Relaxed structures from a DFT study of the gas-phase protolysis InCl3 + CH3OH → In(CH3O)Cl2 + HCl

They can include metastable forms and fragments. Learned potentials proposed many of the starting structures.

A free molecule (1 C, 2 Cl, 3 H, 1 In and 1 O atoms, singlet), relaxed in ωB97X-D3(BJ):
8
pbc="F F F"
In -0.098 -0.069 1.564
C 0.17 -0.112 -1.366
H 1.098 0.402 -1.677
H -0.628 0.648 -1.284
H -0.114 -0.82 -2.163
O 0.378 -0.841 -0.165
Cl -1.156 1.971 1.584
Cl 0.351 -1.179 3.507

The reactants' complex (1 C, 3 Cl, 4 H, 1 In and 1 O atoms, singlet), relaxed in ωB97X-D3(BJ):
10
pbc="F F F"
In -0.465 -0.237 1.634
Cl -0.715 2.066 1.591
Cl 1.61 -1.039 2.235
Cl -2.379 -1.506 1.861
C 0.659 0.299 -1.301
H 1.613 0.2 -0.767
H 0.338 1.351 -1.296
H 0.773 -0.075 -2.328
O -0.29 -0.525 -0.589
H -1.145 -0.535 -1.039
